Relaxed point defects in Sn3Ge20 (Pm-3n)

Each is one defect in a periodic cell, named by the atoms that it adds and removes. Nearby atoms may have rearranged, and its site needn't be the most stable one. Unless it was free, the lattice is the bulk crystal's, which may come from another functional.

One Sn vacancy (Ge80Sn11, charge +2), relaxed in r2SCAN+rVV10:
91
Lattice="10.7844 10.7844 0 10.7844 0 -10.7844 0 10.7844 -10.7844" pbc="T T T"
Ge 19.563 19.597 -19.55
Ge 12.739 12.672 -19.404
Ge 16.208 14.969 -19.419
Ge 16.169 17.424 -19.403
Ge 9.496 10.79 -18.286
Ge 14.202 14.257 -18.197
Ge 18.131 18.158 -18.136
Ge 11.949 10.773 -17.892
Ge 12.937 16.218 -17.412
Ge 19.404 16.198 -17.406
Sn 7.957 10.792 -16.176
Ge 17.543 12.983 -16.176
Ge 15.143 13.294 -16.178
Ge 14.896 19.387 -16.176
Ge 17.34 19.379 -16.175
Ge 12.936 16.217 -14.942
Ge 19.404 16.197 -14.943
Ge 11.951 10.771 -14.461
Ge 14.18 7.296 -14.157
Ge 7.345 7.373 -14.213
Ge 7.367 14.21 -14.212
Ge 18.203 14.214 -14.16
Ge 14.202 14.259 -14.159
Ge 14.184 18.172 -14.166
Ge 9.497 10.79 -14.069
Sn 10.78 5.379 -13.454
Sn 10.777 16.191 -13.454
Ge 12.723 8.874 -12.95
Ge 12.741 12.675 -12.952
Ge 16.208 14.97 -12.934
Ge 16.169 17.424 -12.947
Ge 8.778 8.814 -12.804
Ge 8.796 12.772 -12.808
Ge 19.611 12.772 -12.72
Ge 12.766 19.592 -12.699
Ge 10.779 7.606 -12.086
Ge 10.801 13.963 -12.09
Ge 10.807 3.214 -11.952
Ge 10.788 18.355 -11.951
Ge 13.971 9.548 -10.897
Ge 13.983 11.996 -10.901
Sn 5.374 8.106 -10.77
Sn 16.159 8.102 -10.797
Ge 7.557 9.572 -10.816
Ge 18.341 9.572 -10.752
Ge 7.568 12.025 -10.813
Ge 18.352 12.026 -10.755
Sn 5.384 13.46 -10.774
Sn 16.168 13.462 -10.796
Ge 3.185 9.549 -10.671
Ge 3.197 11.996 -10.67
Ge 10.791 7.57 -9.617
Ge 10.808 13.999 -9.618
Ge 10.802 3.178 -9.48
Ge 10.782 18.391 -9.481
Ge 8.814 8.813 -8.854
Ge 12.77 8.808 -8.87
Ge 12.781 12.747 -8.88
Ge 8.796 1.989 -8.761
Ge 8.829 12.772 -8.848
Ge 5.399 4.146 -8.618
Ge 5.406 6.602 -8.63
Ge 1.941 8.876 -8.618
Sn 10.78 5.405 -8.115
Sn 10.78 16.164 -8.113
Ge 9.588 10.791 -7.633
Ge 12.042 10.779 -7.614
Ge 7.367 3.429 -7.357
Ge 3.397 7.297 -7.413
Ge 7.397 7.372 -7.398
Ge 14.184 7.39 -7.401
Ge 7.419 14.216 -7.407
Ge 14.199 14.162 -7.395
Ge 2.153 5.332 -6.628
Ge 8.619 5.397 -6.622
Ge 4.137 2.172 -5.394
Ge 6.58 2.204 -5.392
Ge 4.318 8.292 -5.393
Ge 6.731 8.621 -5.393
Sn 8.21 10.795 -5.392
Sn 13.453 10.779 -5.393
Ge 2.153 5.331 -4.159
Ge 8.616 5.397 -4.159
Ge 3.412 3.378 -3.393
Ge 7.394 7.374 -3.386
Ge 9.585 10.791 -3.151
Ge 12.039 10.778 -3.171
Ge 5.397 4.142 -2.167
Ge 5.405 6.599 -2.155
Ge 1.996 1.962 -1.906
Ge 8.811 8.814 -1.929

One Sn vacancy (Ge80Sn11, charge -2, atomic moments summing to 1.2 μB), loosely relaxed in r2SCAN+rVV10:
91
Lattice="10.7844 10.7844 0 10.7844 0 -10.7844 0 10.7844 -10.7844" pbc="T T T"
Ge 19.56 19.595 -19.57
Ge 12.736 12.669 -19.461
Ge 16.16 17.377 -19.402
Ge 16.174 14.905 -19.348
Ge 9.533 10.787 -18.326
Ge 18.133 18.14 -18.151
Ge 14.243 14.057 -18.058
Ge 11.998 10.77 -17.937
Ge 12.986 16.101 -17.409
Ge 19.408 16.177 -17.41
Sn 8.02 10.787 -16.175
Ge 14.966 12.506 -16.176
Ge 17.424 12.947 -16.176
Ge 14.903 19.362 -16.177
Ge 17.363 19.374 -16.175
Ge 12.984 16.099 -14.947
Ge 19.408 16.177 -14.94
Ge 11.996 10.775 -14.421
Ge 14.222 7.492 -14.272
Ge 14.241 14.058 -14.294
Ge 7.348 7.356 -14.2
Ge 7.362 14.225 -14.197
Ge 18.189 14.186 -14.198
Ge 14.176 18.116 -14.185
Ge 9.532 10.791 -14.023
Sn 10.805 5.413 -13.474
Sn 10.803 16.158 -13.474
Ge 16.174 14.904 -13.003
Ge 16.159 17.376 -12.952
Ge 12.718 8.892 -12.893
Ge 12.736 12.671 -12.892
Ge 8.777 8.813 -12.781
Ge 8.784 12.775 -12.787
Ge 19.609 12.774 -12.748
Ge 12.77 19.575 -12.735
Ge 10.786 7.611 -12.052
Ge 10.799 13.959 -12.052
Ge 10.801 3.231 -11.991
Ge 10.788 18.343 -11.992
Ge 13.975 9.546 -10.852
Ge 13.981 12.005 -10.855
Sn 5.373 8.084 -10.773
Sn 16.156 8.083 -10.797
Ge 7.556 9.564 -10.792
Ge 18.339 9.563 -10.775
Ge 7.56 12.029 -10.791
Ge 18.345 12.028 -10.776
Sn 5.379 13.487 -10.766
Sn 16.165 13.486 -10.802
Ge 3.19 9.546 -10.717
Ge 3.196 12.005 -10.716
Ge 10.791 7.56 -9.578
Ge 10.801 14.014 -9.577
Ge 10.8 3.172 -9.517
Ge 10.786 18.394 -9.518
Ge 8.787 1.986 -8.78
Ge 8.821 8.82 -8.826
Ge 12.773 8.792 -8.834
Ge 8.826 12.773 -8.82
Ge 12.784 12.771 -8.843
Ge 1.937 8.887 -8.679
Ge 5.395 4.194 -8.623
Ge 5.383 6.666 -8.571
Sn 10.805 5.374 -8.097
Sn 10.805 16.197 -8.095
Ge 9.591 10.795 -7.59
Ge 12.049 10.783 -7.596
Ge 7.365 3.441 -7.371
Ge 14.177 7.334 -7.385
Ge 7.393 7.402 -7.367
Ge 7.404 14.187 -7.37
Ge 14.199 14.226 -7.385
Ge 3.439 7.491 -7.3
Ge 8.622 5.413 -6.625
Ge 2.204 5.453 -6.626
Ge 4.142 2.206 -5.392
Ge 6.601 2.2 -5.392
Ge 6.656 8.654 -5.392
Ge 4.185 8.988 -5.394
Sn 8.16 10.811 -5.392
Sn 13.484 10.784 -5.392
Ge 8.62 5.412 -4.158
Ge 2.202 5.454 -4.164
Ge 3.41 3.443 -3.402
Ge 7.39 7.403 -3.416
Ge 9.587 10.795 -3.194
Ge 12.046 10.782 -3.188
Ge 5.391 4.192 -2.161
Ge 5.38 6.665 -2.216
Ge 8.819 8.819 -1.957
Ge 1.998 1.985 -1.943

One Sn vacancy (Ge80Sn11, charge -4), loosely relaxed in r2SCAN+rVV10:
91
Lattice="10.7844 10.7844 0 10.7844 0 -10.7844 0 10.7844 -10.7844" pbc="T T T"
Ge 19.585 19.612 -19.57
Ge 12.741 12.66 -19.484
Ge 16.166 14.914 -19.355
Ge 16.165 17.386 -19.396
Ge 9.641 10.793 -18.338
Ge 18.145 18.152 -18.155
Ge 14.233 14.078 -18.062
Ge 12.142 10.776 -17.88
Ge 12.981 16.114 -17.41
Ge 19.399 16.173 -17.414
Sn 8.105 10.786 -16.179
Ge 14.853 12.491 -16.18
Ge 17.343 12.943 -16.178
Ge 14.924 19.374 -16.176
Ge 17.391 19.395 -16.175
Ge 12.981 16.113 -14.944
Ge 19.399 16.171 -14.939
Ge 12.141 10.768 -14.471
Ge 14.223 7.485 -14.286
Ge 14.231 14.076 -14.296
Ge 7.36 7.367 -14.196
Ge 7.366 14.207 -14.19
Ge 18.171 14.18 -14.208
Ge 14.181 18.125 -14.19
Ge 9.639 10.787 -14.02
Sn 10.799 5.41 -13.477
Sn 10.795 16.159 -13.48
Ge 16.165 14.91 -13.002
Ge 16.165 17.382 -12.956
Ge 12.727 8.892 -12.869
Ge 12.743 12.654 -12.873
Ge 8.801 8.825 -12.781
Ge 8.804 12.754 -12.789
Ge 19.606 12.775 -12.758
Ge 12.767 19.578 -12.749
Ge 10.8 3.228 -12
Ge 10.798 7.604 -12.04
Ge 10.81 13.957 -12.049
Ge 10.786 18.343 -12
Sn 5.378 8.082 -10.776
Sn 16.163 8.083 -10.792
Ge 13.981 9.538 -10.834
Ge 7.563 9.559 -10.791
Ge 18.348 9.56 -10.776
Ge 7.566 12.027 -10.792
Ge 13.988 12.003 -10.838
Ge 18.35 12.028 -10.779
Sn 5.384 13.485 -10.772
Sn 16.169 13.486 -10.799
Ge 3.194 9.537 -10.732
Ge 3.203 12.003 -10.732
Ge 10.787 7.562 -9.565
Ge 10.801 14.012 -9.573
Ge 10.81 3.179 -9.524
Ge 10.798 18.39 -9.524
Ge 8.806 1.974 -8.784
Ge 8.809 8.814 -8.811
Ge 12.769 8.795 -8.817
Ge 8.823 12.774 -8.812
Ge 12.78 12.764 -8.832
Ge 1.943 8.895 -8.694
Ge 5.393 4.191 -8.622
Ge 5.37 6.663 -8.572
Sn 10.796 5.378 -8.087
Sn 10.8 16.195 -8.093
Ge 9.561 10.794 -7.565
Ge 12.029 10.783 -7.581
Ge 7.366 3.426 -7.38
Ge 14.18 7.342 -7.378
Ge 7.368 7.404 -7.351
Ge 7.385 14.183 -7.362
Ge 14.197 14.222 -7.379
Ge 3.438 7.491 -7.28
Ge 8.606 5.407 -6.626
Ge 2.203 5.452 -6.63
Ge 4.161 2.198 -5.393
Ge 6.625 2.173 -5.393
Ge 6.519 8.634 -5.389
Ge 4.011 9.108 -5.388
Sn 8.071 10.786 -5.392
Sn 13.489 10.786 -5.391
Ge 2.202 5.449 -4.158
Ge 8.606 5.405 -4.157
Ge 3.411 3.437 -3.408
Ge 7.368 7.403 -3.429
Ge 9.559 10.792 -3.219
Ge 12.028 10.781 -3.202
Ge 5.392 4.186 -2.165
Ge 5.371 6.658 -2.211
Ge 1.995 1.978 -1.954
Ge 8.811 8.812 -1.97

One Sn vacancy (Ge80Sn11, charge +1, atomic moments summing to 0.5 μB), relaxed in r2SCAN+rVV10:
91
Lattice="10.7844 10.7844 0 10.7844 0 -10.7844 0 10.7844 -10.7844" pbc="T T T"
Ge 19.558 19.595 -19.551
Ge 12.744 12.694 -19.419
Ge 16.194 14.938 -19.383
Ge 16.161 17.398 -19.401
Ge 9.489 10.794 -18.294
Ge 14.224 14.179 -18.128
Ge 18.128 18.143 -18.141
Ge 11.945 10.787 -17.928
Ge 12.955 16.167 -17.408
Ge 19.407 16.185 -17.407
Sn 7.957 10.791 -16.175
Ge 15.057 12.937 -16.178
Ge 17.503 12.976 -16.176
Ge 14.893 19.373 -16.176
Ge 17.342 19.368 -16.176
Ge 12.953 16.165 -14.947
Ge 19.407 16.185 -14.944
Ge 11.943 10.785 -14.427
Ge 7.342 7.358 -14.209
Ge 14.191 7.351 -14.179
Ge 7.362 14.222 -14.208
Ge 14.222 14.179 -14.228
Ge 18.197 14.202 -14.174
Ge 14.176 18.146 -14.173
Ge 9.489 10.792 -14.055
Sn 10.788 5.391 -13.462
Sn 10.79 16.183 -13.459
Ge 16.191 14.938 -12.971
Ge 16.16 17.398 -12.952
Ge 12.722 8.886 -12.935
Ge 12.743 12.694 -12.936
Ge 8.772 8.809 -12.799
Ge 8.786 12.779 -12.8
Ge 19.61 12.776 -12.728
Ge 12.772 19.587 -12.709
Ge 10.781 7.613 -12.081
Ge 10.798 13.963 -12.079
Ge 10.804 3.222 -11.963
Ge 10.793 18.354 -11.957
Ge 13.974 9.554 -10.884
Ge 13.977 12.004 -10.89
Sn 5.373 8.099 -10.777
Sn 16.158 8.097 -10.791
Ge 7.556 9.571 -10.809
Ge 18.34 9.572 -10.756
Ge 7.561 12.028 -10.804
Ge 18.345 12.028 -10.764
Sn 5.38 13.473 -10.765
Sn 16.164 13.474 -10.805
Ge 3.188 9.554 -10.684
Ge 3.192 12.004 -10.681
Ge 10.795 7.569 -9.611
Ge 10.804 14.007 -9.608
Ge 10.799 3.178 -9.492
Ge 10.783 18.397 -9.486
Ge 8.825 8.825 -8.851
Ge 12.776 8.803 -8.86
Ge 12.783 12.76 -8.87
Ge 8.787 1.995 -8.769
Ge 8.827 12.776 -8.841
Ge 5.397 4.166 -8.625
Ge 5.402 6.628 -8.614
Ge 1.94 8.885 -8.634
Sn 10.792 5.398 -8.11
Sn 10.789 16.176 -8.107
Ge 9.598 10.798 -7.62
Ge 12.05 10.782 -7.613
Ge 7.362 3.441 -7.36
Ge 3.408 7.351 -7.39
Ge 7.404 7.39 -7.397
Ge 14.177 7.364 -7.396
Ge 7.413 14.203 -7.394
Ge 14.2 14.188 -7.394
Ge 2.168 5.372 -6.624
Ge 8.621 5.408 -6.622
Ge 4.132 2.187 -5.394
Ge 6.579 2.211 -5.392
Ge 4.328 8.437 -5.392
Ge 6.76 8.649 -5.393
Sn 8.214 10.833 -5.392
Sn 13.463 10.78 -5.393
Ge 2.167 5.371 -4.162
Ge 8.617 5.409 -4.156
Ge 3.414 3.404 -3.394
Ge 7.4 7.394 -3.386
Ge 9.595 10.798 -3.163
Ge 12.047 10.781 -3.173
Ge 5.395 4.163 -2.159
Ge 5.402 6.626 -2.171
Ge 1.999 1.974 -1.918
Ge 8.823 8.826 -1.93

One Sn vacancy (Ge80Sn11, charge -1, atomic moments summing to 0.6 μB), loosely relaxed in r2SCAN+rVV10:
91
Lattice="10.7844 10.7844 0 10.7844 0 -10.7844 0 10.7844 -10.7844" pbc="T T T"
Ge 19.549 19.586 -19.563
Ge 12.749 12.693 -19.41
Ge 16.159 17.377 -19.408
Ge 16.177 14.907 -19.347
Ge 9.471 10.785 -18.309
Ge 18.126 18.13 -18.146
Ge 14.263 14.075 -18.024
Ge 11.918 10.764 -17.947
Ge 12.982 16.116 -17.405
Ge 19.408 16.172 -17.408
Sn 7.957 10.788 -16.171
Ge 14.988 12.512 -16.164
Ge 17.44 12.943 -16.171
Ge 14.893 19.361 -16.176
Ge 17.347 19.358 -16.175
Ge 12.98 16.119 -14.946
Ge 19.413 16.177 -14.941
Ge 11.923 10.791 -14.422
Ge 14.243 7.473 -14.307
Ge 14.265 14.09 -14.316
Ge 7.343 7.349 -14.203
Ge 7.359 14.232 -14.198
Ge 18.198 14.186 -14.195
Ge 14.181 18.125 -14.174
Ge 9.478 10.791 -14.039
Sn 10.809 5.407 -13.472
Sn 10.805 16.168 -13.466
Ge 12.732 8.878 -12.952
Ge 16.186 14.91 -12.999
Ge 12.749 12.708 -12.939
Ge 16.162 17.378 -12.943
Ge 8.767 8.806 -12.787
Ge 8.778 12.781 -12.791
Ge 19.615 12.776 -12.74
Ge 12.778 19.581 -12.716
Ge 10.789 7.621 -12.077
Ge 10.797 13.957 -12.065
Ge 10.807 3.23 -11.975
Ge 10.794 18.348 -11.973
Ge 13.969 9.553 -10.89
Ge 13.974 12.007 -10.888
Sn 5.372 8.088 -10.765
Sn 16.153 8.084 -10.807
Ge 7.556 9.566 -10.796
Ge 18.338 9.563 -10.771
Ge 7.56 12.03 -10.793
Ge 18.346 12.026 -10.773
Sn 5.376 13.484 -10.759
Sn 16.164 13.482 -10.807
Ge 3.184 9.549 -10.682
Ge 3.189 12.004 -10.682
Ge 10.8 7.562 -9.602
Ge 10.805 14.012 -9.591
Ge 10.801 3.167 -9.499
Ge 10.785 18.397 -9.498
Ge 12.783 8.795 -8.856
Ge 12.788 12.767 -8.861
Ge 8.781 1.993 -8.774
Ge 8.83 8.819 -8.836
Ge 8.83 12.773 -8.824
Ge 5.397 4.188 -8.627
Ge 5.397 6.658 -8.576
Ge 1.95 8.854 -8.631
Sn 10.811 5.382 -8.105
Sn 10.805 16.188 -8.094
Ge 9.6 10.794 -7.6
Ge 12.054 10.781 -7.612
Ge 7.363 3.446 -7.363
Ge 14.179 7.341 -7.393
Ge 7.408 7.398 -7.373
Ge 7.406 14.183 -7.369
Ge 14.2 14.216 -7.393
Ge 3.462 7.456 -7.284
Ge 2.201 5.434 -6.625
Ge 8.632 5.41 -6.624
Ge 4.127 2.204 -5.392
Ge 6.58 2.216 -5.388
Ge 6.689 8.652 -5.396
Ge 4.226 8.966 -5.411
Sn 8.183 10.814 -5.391
Sn 13.474 10.781 -5.393
Ge 2.201 5.439 -4.166
Ge 8.625 5.413 -4.157
Ge 3.412 3.435 -3.394
Ge 7.4 7.403 -3.412
Ge 9.597 10.796 -3.182
Ge 12.052 10.783 -3.174
Ge 5.391 4.192 -2.155
Ge 5.386 6.663 -2.218
Ge 2.003 1.983 -1.924
Ge 8.824 8.821 -1.948

One Sn vacancy (Ge80Sn11, charge -3, atomic moments summing to 0.6 μB), loosely relaxed in r2SCAN+rVV10:
91
Lattice="10.7844 10.7844 0 10.7844 0 -10.7844 0 10.7844 -10.7844" pbc="T T T"
Ge 19.573 19.6 -19.568
Ge 12.756 12.688 -19.43
Ge 16.17 14.919 -19.352
Ge 16.165 17.389 -19.402
Ge 9.569 10.786 -18.323
Ge 18.14 18.145 -18.148
Ge 14.255 14.102 -18.025
Ge 12.043 10.755 -17.914
Ge 12.978 16.134 -17.407
Ge 19.4 16.171 -17.409
Sn 8.044 10.786 -16.175
Ge 14.906 12.508 -16.166
Ge 17.384 12.943 -16.172
Ge 14.91 19.375 -16.176
Ge 17.372 19.382 -16.174
Ge 12.974 16.136 -14.943
Ge 19.403 16.171 -14.936
Ge 12.027 10.796 -14.447
Ge 14.249 7.469 -14.33
Ge 14.256 14.113 -14.32
Ge 7.356 7.362 -14.2
Ge 7.362 14.213 -14.191
Ge 18.18 14.183 -14.198
Ge 14.183 18.136 -14.179
Ge 9.56 10.793 -14.023
Sn 10.805 5.406 -13.474
Sn 10.795 16.167 -13.475
Ge 16.174 14.921 -12.996
Ge 12.744 8.875 -12.935
Ge 12.757 12.704 -12.915
Ge 16.167 17.39 -12.949
Ge 8.79 8.817 -12.781
Ge 8.793 12.768 -12.783
Ge 19.611 12.774 -12.75
Ge 12.774 19.582 -12.725
Ge 10.803 7.617 -12.064
Ge 10.806 13.961 -12.057
Ge 10.804 3.227 -11.985
Ge 10.789 18.346 -11.987
Ge 13.972 9.547 -10.877
Ge 13.98 12.007 -10.873
Sn 5.376 8.085 -10.766
Sn 16.157 8.084 -10.803
Ge 7.561 9.561 -10.792
Ge 18.343 9.56 -10.774
Ge 7.561 12.027 -10.791
Ge 18.349 12.026 -10.776
Sn 5.38 13.485 -10.762
Sn 16.167 13.483 -10.805
Ge 3.191 9.545 -10.698
Ge 3.194 12.006 -10.696
Ge 10.795 7.563 -9.585
Ge 10.802 14.009 -9.581
Ge 10.81 3.171 -9.507
Ge 10.796 18.392 -9.51
Ge 12.785 12.762 -8.852
Ge 8.798 1.977 -8.78
Ge 8.818 8.811 -8.821
Ge 12.778 8.799 -8.845
Ge 8.824 12.773 -8.817
Ge 1.964 8.847 -8.654
Ge 5.398 4.181 -8.625
Ge 5.388 6.649 -8.578
Sn 10.8 5.383 -8.094
Sn 10.799 16.187 -8.093
Ge 9.573 10.791 -7.578
Ge 12.037 10.781 -7.602
Ge 7.366 3.427 -7.372
Ge 7.386 7.397 -7.359
Ge 14.183 7.353 -7.388
Ge 7.392 14.183 -7.364
Ge 14.2 14.21 -7.387
Ge 3.465 7.446 -7.265
Ge 2.197 5.426 -6.628
Ge 8.615 5.404 -6.624
Ge 4.148 2.193 -5.392
Ge 6.607 2.187 -5.389
Ge 6.564 8.626 -5.394
Ge 4.075 9.076 -5.424
Sn 8.104 10.783 -5.392
Sn 13.473 10.785 -5.393
Ge 2.201 5.434 -4.161
Ge 8.611 5.405 -4.156
Ge 3.413 3.428 -3.4
Ge 7.379 7.4 -3.424
Ge 9.57 10.791 -3.207
Ge 12.035 10.78 -3.184
Ge 5.392 4.184 -2.158
Ge 5.377 6.655 -2.214
Ge 8.813 8.812 -1.961
Ge 1.999 1.977 -1.934

One Ge vacancy (Ge79Sn12, charge +2), relaxed in r2SCAN+rVV10:
91
Lattice="10.7844 10.7844 0 10.7844 0 -10.7844 0 10.7844 -10.7844" pbc="T T T"
Ge 19.592 19.634 -19.576
Ge 12.775 12.843 -19.443
Ge 16.23 14.977 -19.396
Ge 16.175 17.433 -19.388
Ge 9.557 10.843 -18.329
Ge 11.996 10.792 -18.306
Ge 14.293 14.274 -18.077
Ge 18.152 18.193 -18.149
Ge 12.899 16.153 -17.389
Ge 19.396 16.202 -17.443
Sn 8.062 10.8 -16.165
Sn 13.507 10.794 -16.155
Ge 17.449 12.956 -16.194
Ge 14.913 19.376 -16.179
Ge 17.372 19.414 -16.176
Ge 14.994 12.954 -16.141
Ge 19.358 16.213 -14.993
Ge 12.934 16.168 -14.918
Ge 7.333 7.389 -14.204
Ge 14.222 7.375 -14.199
Ge 7.381 14.202 -14.166
Ge 14.196 14.199 -14.184
Ge 18.131 14.235 -14.223
Ge 14.174 18.153 -14.184
Ge 9.554 10.787 -13.999
Ge 12.011 10.777 -13.996
Sn 10.79 5.494 -13.632
Sn 10.787 16.174 -13.425
Ge 16.175 14.968 -12.952
Ge 16.155 17.428 -12.943
Ge 8.793 8.796 -12.781
Ge 12.765 8.787 -12.787
Ge 12.779 12.744 -12.751
Ge 19.499 12.746 -12.814
Ge 8.803 12.756 -12.751
Ge 12.757 19.588 -12.743
Ge 10.79 3.15 -12.533
Ge 10.777 7.561 -12.031
Ge 10.79 13.982 -12
Ge 10.775 18.368 -11.987
Sn 5.389 8.131 -10.771
Sn 16.179 8.131 -10.766
Ge 7.6 9.532 -10.78
Ge 13.963 9.51 -10.776
Ge 3.193 9.595 -10.76
Ge 18.37 9.621 -10.762
Ge 7.558 11.994 -10.772
Ge 14.024 11.974 -10.78
Sn 5.385 13.486 -10.772
Sn 16.201 13.48 -10.782
Ge 3.151 12.077 -10.722
Ge 18.445 12.107 -10.691
Ge 10.778 7.308 -9.567
Ge 10.794 13.987 -9.546
Ge 10.781 18.382 -9.528
Ge 8.85 8.711 -8.828
Ge 12.72 8.688 -8.815
Ge 1.973 8.827 -8.781
Ge 8.818 12.74 -8.802
Ge 12.764 12.721 -8.819
Ge 8.875 2.165 -8.665
Ge 5.347 4.185 -8.625
Ge 5.384 6.645 -8.61
Sn 10.736 4.904 -8.152
Sn 10.79 16.181 -8.105
Ge 9.564 10.73 -7.605
Ge 12.008 10.715 -7.612
Ge 14.167 7.334 -7.369
Ge 3.414 7.39 -7.369
Ge 7.382 7.365 -7.364
Ge 7.409 14.2 -7.385
Ge 14.179 14.177 -7.386
Ge 7.273 3.507 -7.292
Ge 2.183 5.396 -6.662
Ge 8.618 5.397 -6.578
Ge 4.149 2.159 -5.413
Ge 6.598 2.174 -5.353
Ge 4.178 8.619 -5.394
Ge 6.634 8.605 -5.388
Sn 8.106 10.773 -5.421
Sn 13.462 10.76 -5.431
Ge 2.22 5.411 -4.212
Ge 8.629 5.397 -4.114
Ge 3.46 3.437 -3.448
Ge 7.376 7.385 -3.401
Ge 9.554 10.771 -3.233
Ge 12.022 10.752 -3.237
Ge 5.405 4.183 -2.159
Ge 5.402 6.646 -2.153
Ge 2.075 1.944 -2.044
Ge 8.801 8.823 -1.957

One Ge vacancy (Ge79Sn12, charge -2), loosely relaxed in r2SCAN+rVV10:
91
Lattice="10.7844 10.7844 0 10.7844 0 -10.7844 0 10.7844 -10.7844" pbc="T T T"
Ge 12.709 13.115 -19.619
Ge 19.596 19.71 -19.582
Ge 16.259 14.958 -19.383
Ge 16.195 17.422 -19.394
Ge 9.54 11.009 -18.426
Ge 12.014 11.001 -18.425
Ge 18.175 18.212 -18.164
Ge 14.322 14.238 -18.092
Ge 12.87 16.104 -17.429
Ge 19.409 16.211 -17.426
Sn 8.096 10.83 -16.215
Sn 13.474 10.831 -16.221
Ge 17.465 12.949 -16.166
Ge 14.93 19.365 -16.182
Ge 17.399 19.424 -16.181
Ge 15.01 12.959 -16.14
Ge 19.408 16.197 -14.964
Ge 12.956 16.158 -14.948
Ge 7.367 7.381 -14.215
Ge 14.184 7.372 -14.209
Ge 7.365 14.198 -14.159
Ge 14.218 14.193 -14.176
Ge 18.186 14.218 -14.197
Ge 14.184 18.146 -14.18
Ge 9.551 10.786 -14.02
Ge 12.02 10.776 -14.021
Sn 10.781 5.263 -13.469
Sn 10.788 16.179 -13.454
Ge 16.179 17.416 -12.954
Ge 16.202 14.948 -12.947
Ge 8.818 8.792 -12.78
Ge 12.733 8.779 -12.782
Ge 12.782 12.741 -12.753
Ge 8.801 12.754 -12.751
Ge 19.685 12.843 -12.783
Ge 12.77 19.608 -12.752
Ge 10.772 7.493 -12.068
Ge 10.793 13.983 -12.009
Ge 10.781 18.381 -11.999
Ge 10.808 3.254 -11.709
Sn 5.387 8.121 -10.779
Sn 16.184 8.118 -10.782
Ge 7.616 9.513 -10.773
Ge 13.95 9.489 -10.772
Ge 3.222 9.627 -10.773
Ge 18.346 9.642 -10.779
Ge 7.57 11.984 -10.764
Ge 14.009 11.967 -10.771
Ge 3.144 12.108 -10.793
Ge 18.436 12.125 -10.783
Sn 5.389 13.468 -10.766
Sn 16.19 13.468 -10.774
Ge 10.783 7.209 -9.593
Ge 10.794 13.984 -9.544
Ge 10.782 18.431 -9.53
Ge 8.855 2.333 -8.815
Ge 8.864 8.645 -8.826
Ge 12.713 8.629 -8.812
Ge 1.964 8.92 -8.786
Ge 8.833 12.718 -8.788
Ge 12.753 12.706 -8.802
Ge 5.32 4.172 -8.611
Ge 5.361 6.637 -8.609
Sn 10.761 4.6 -8.341
Sn 10.789 16.208 -8.117
Ge 9.562 10.685 -7.599
Ge 12.014 10.674 -7.604
Ge 7.386 7.299 -7.355
Ge 14.176 7.282 -7.354
Ge 3.383 7.421 -7.383
Ge 7.436 14.189 -7.365
Ge 14.151 14.178 -7.361
Ge 7.246 3.445 -7.307
Ge 8.671 5.315 -6.632
Ge 2.167 5.414 -6.639
Ge 4.127 2.155 -5.383
Ge 4.147 8.638 -5.398
Ge 6.621 8.586 -5.401
Sn 13.461 10.745 -5.409
Sn 8.108 10.755 -5.404
Ge 6.579 2.169 -5.34
Ge 2.162 5.398 -4.177
Ge 8.615 5.379 -4.151
Ge 3.407 3.425 -3.423
Ge 7.371 7.37 -3.405
Ge 9.556 10.809 -3.215
Ge 12.015 10.792 -3.22
Ge 5.379 4.168 -2.156
Ge 5.378 6.633 -2.175
Ge 1.91 2.037 -2.004
Ge 8.794 8.837 -1.967
